Relaxed structures: In0.6875Ga0.3125As/AlAs0.375Sb0.625 on In0.625Al0.375As(001)

Each layer is strained to the substrate's lattice, and an alloy is one quasirandom cell.

A superlattice of the two layers (Al24As35Ga6In18Sb13), relaxed in r2SCAN:
96
Lattice="8.3835 0 0 0 8.3835 0 0 0 35.9783" pbc="T T T"
Ga 4.156 0.022 0.6
In 0.035 4.114 0.645
In 4.158 4.183 0.57
In 0.033 0.073 0.706
As 6.153 0.029 2.079
As 6.266 4.162 2.116
As 2.234 0.021 2.156
As 2.119 4.173 2.195
In 6.247 6.285 3.636
In 6.221 2.099 3.72
In 2.144 6.287 3.72
In 2.161 2.099 3.766
As 8.371 2.086 5.232
As 8.356 6.298 5.182
As 4.23 6.186 5.313
As 4.204 2.199 5.399
Ga 4.218 4.225 6.814
In 8.358 4.214 6.78
In 4.217 8.355 6.794
In 8.353 8.362 6.777
As 2.197 4.291 8.236
As 6.187 4.195 8.322
As 2.091 8.285 8.297
As 6.286 0 8.383
In 2.13 2.103 9.718
Ga 6.246 2.096 9.715
Ga 2.134 6.285 9.706
Ga 6.256 6.287 9.706
As 8.38 6.261 11.001
As 8.275 2.119 11.095
As 4.204 6.367 11.13
As 4.295 2.007 11.219
In 8.342 4.22 12.641
Ga 4.231 8.357 12.628
In 8.35 8.353 12.59
In 4.233 4.211 12.658
As 2.185 8.372 14.018
As 2.09 4.196 14.14
As 6.204 8.348 14.134
As 6.295 4.214 14.263
In 2.099 2.059 15.629
In 6.285 2.057 15.743
In 2.12 6.317 15.657
In 6.272 6.316 15.809
As 0.056 2.071 17.284
As 4.138 2.084 17.269
As 0.068 6.308 17.303
As 4.131 6.298 17.338
Al 4.077 0.029 18.639
Al 0.124 4.188 18.618
Al 4.078 4.164 18.619
Al 0.125 0.001 18.657
As 2.113 0.018 20.132
Sb 6.28 0.018 20.094
As 2.108 4.171 20.11
Sb 6.285 4.172 20.074
Al 2.105 2.099 21.536
Al 2.171 6.283 21.467
Al 6.185 6.283 21.625
Al 6.289 2.099 21.689
As 0.037 2.097 22.979
As 4.16 2.098 22.979
Sb 0.026 6.287 23.043
As 4.14 6.286 22.987
Al 4.173 0.006 24.355
Al 4.174 4.186 24.352
Al 0.011 0.137 24.478
Al 0.011 4.055 24.477
Sb 2.132 0.046 26.015
Sb 6.247 0.044 26.016
Sb 2.134 4.147 26.007
Sb 6.245 4.149 26.01
Al 2.096 6.283 27.521
Al 6.292 6.284 27.567
Al 2.21 2.103 27.651
Al 6.159 2.102 27.69
Sb 0.022 2.112 29.146
As 4.154 2.105 29.146
Sb 4.165 6.283 29.134
Sb 0.034 6.273 29.152
Al 4.094 0.115 30.601
Al 4.094 4.081 30.627
Al 0.122 0.005 30.722
Al 0.116 4.188 30.779
As 2.152 0.037 32.13
Sb 6.259 0.039 32.118
As 2.167 4.158 32.184
Sb 6.236 4.155 32.185
Al 2.235 6.316 33.488
Al 2.127 2.07 33.598
Al 6.124 6.32 33.671
Al 6.28 2.065 33.785
As 0.057 2.074 34.991
Sb 0.035 6.304 34.955
As 4.152 1.994 35.069
As 4.128 6.396 35.089
